Relaxed structures: CsK2AsO4

Hydrostatic pressure was applied to CsK2AsO4. The atoms and the lattice relaxed at each pressure.

CsK2AsO4 (I-42m), relaxed in r2SCAN+D4 (our DFT code):
{"group": "I-42m", "cell": {"a": 6.38, "c": 7.826}, "sites": [["As", "2b", 0, 0, 0.5], ["Cs", "2a", 0, 0, 0], ["K", "4d", 0, 0.5, 0.25], ["O", "8i", 0.1557, 0.1557, 0.3775]]}

CsK2AsO4 (I-42m), relaxed in LDA (CP2K):
{"group": "I-42m", "cell": {"a": 6.265, "c": 7.649}, "sites": [["As", "2b", 0, 0, 0.5], ["Cs", "2a", 0, 0, 0], ["K", "4d", 0, 0.5, 0.25], ["O", "8i", 0.1592, 0.1592, 0.3748]]}

CsK2AsO4 (I-42m), at 2.5 GPa, relaxed in r2SCAN (our DFT code) (doubtful: two programs disagree under PBEsol):
{"group": "I-42m", "cell": {"a": 6.313, "c": 7.598}, "sites": [["As", "2b", 0, 0, 0.5], ["Cs", "2a", 0, 0, 0], ["K", "4d", 0, 0.5, 0.25], ["O", "8i", 0.1576, 0.1576, 0.3754]]}

CsK2AsO4 (I-42m), at 2.5 GPa, relaxed in PBEsol (our DFT code) (doubtful: two programs disagree under PBEsol):
{"group": "I-42m", "cell": {"a": 6.29, "c": 7.547}, "sites": [["As", "2b", 0, 0, 0.5], ["Cs", "2a", 0, 0, 0], ["K", "4d", 0, 0.5, 0.25], ["O", "8i", 0.1591, 0.1591, 0.3738]]}

CsK2AsO4 (I-42m), at 2.5 GPa, relaxed in r2SCAN+D4 (our DFT code):
{"group": "I-42m", "cell": {"a": 6.3, "c": 7.56}, "sites": [["As", "2b", 0, 0, 0.5], ["Cs", "2a", 0, 0, 0], ["K", "4d", 0, 0.5, 0.25], ["O", "8i", 0.158, 0.158, 0.3751]]}

CsK2AsO4 (I-42m), at 2.5 GPa, relaxed in LDA (CP2K):
{"group": "I-42m", "cell": {"a": 6.197, "c": 7.416}, "sites": [["As", "2b", 0, 0, 0.5], ["Cs", "2a", 0, 0, 0], ["K", "4d", 0, 0.5, 0.25], ["O", "8i", 0.1613, 0.1613, 0.373]]}

CsK2AsO4 (I-42m), at 5 GPa, relaxed in r2SCAN (our DFT code):
{"group": "I-42m", "cell": {"a": 6.246, "c": 7.4}, "sites": [["As", "2b", 0, 0, 0.5], ["Cs", "2a", 0, 0, 0], ["K", "4d", 0, 0.5, 0.25], ["O", "8i", 0.1596, 0.1596, 0.374]]}

CsK2AsO4 (I-42m), at 5 GPa, relaxed in PBEsol (our DFT code):
{"group": "I-42m", "cell": {"a": 6.222, "c": 7.339}, "sites": [["As", "2b", 0, 0, 0.5], ["Cs", "2a", 0, 0, 0], ["K", "4d", 0, 0.5, 0.25], ["O", "8i", 0.1613, 0.1613, 0.3723]]}

CsK2AsO4 (I-42m), at 5 GPa, relaxed in r2SCAN+D4 (our DFT code):
{"group": "I-42m", "cell": {"a": 6.233, "c": 7.368}, "sites": [["As", "2b", 0, 0, 0.5], ["Cs", "2a", 0, 0, 0], ["K", "4d", 0, 0.5, 0.25], ["O", "8i", 0.16, 0.16, 0.3738]]}

CsK2AsO4 (I-42m), at 5 GPa, relaxed in LDA (CP2K):
{"group": "I-42m", "cell": {"a": 6.14, "c": 7.239}, "sites": [["As", "2b", 0, 0, 0.5], ["Cs", "2a", 0, 0, 0], ["K", "4d", 0, 0.5, 0.25], ["O", "8i", 0.1632, 0.1632, 0.3719]]}

CsK2AsO4 (I-42m), at 10 GPa, relaxed in r2SCAN (our DFT code) (doubtful: two programs disagree under PBEsol):
{"group": "I-42m", "cell": {"a": 6.142, "c": 7.107}, "sites": [["As", "2b", 0, 0, 0.5], ["Cs", "2a", 0, 0, 0], ["K", "4d", 0, 0.5, 0.25], ["O", "8i", 0.1633, 0.1633, 0.3727]]}

CsK2AsO4 (I-42m), at 10 GPa, relaxed in PBEsol (our DFT code) (doubtful: two programs disagree under PBEsol):
{"group": "I-42m", "cell": {"a": 6.117, "c": 7.036}, "sites": [["As", "2b", 0, 0, 0.5], ["Cs", "2a", 0, 0, 0], ["K", "4d", 0, 0.5, 0.25], ["O", "8i", 0.1651, 0.1651, 0.3712]]}

CsK2AsO4 (I-42m), at 10 GPa, relaxed in r2SCAN+D4 (our DFT code):
{"group": "I-42m", "cell": {"a": 6.131, "c": 7.082}, "sites": [["As", "2b", 0, 0, 0.5], ["Cs", "2a", 0, 0, 0], ["K", "4d", 0, 0.5, 0.25], ["O", "8i", 0.1637, 0.1637, 0.3726]]}

CsK2AsO4 (I-42m), at 10 GPa, relaxed in LDA (CP2K):
{"group": "I-42m", "cell": {"a": 6.05, "c": 6.971}, "sites": [["As", "2b", 0, 0, 0.5], ["Cs", "2a", 0, 0, 0], ["K", "4d", 0, 0.5, 0.25], ["O", "8i", 0.1667, 0.1667, 0.3713]]}
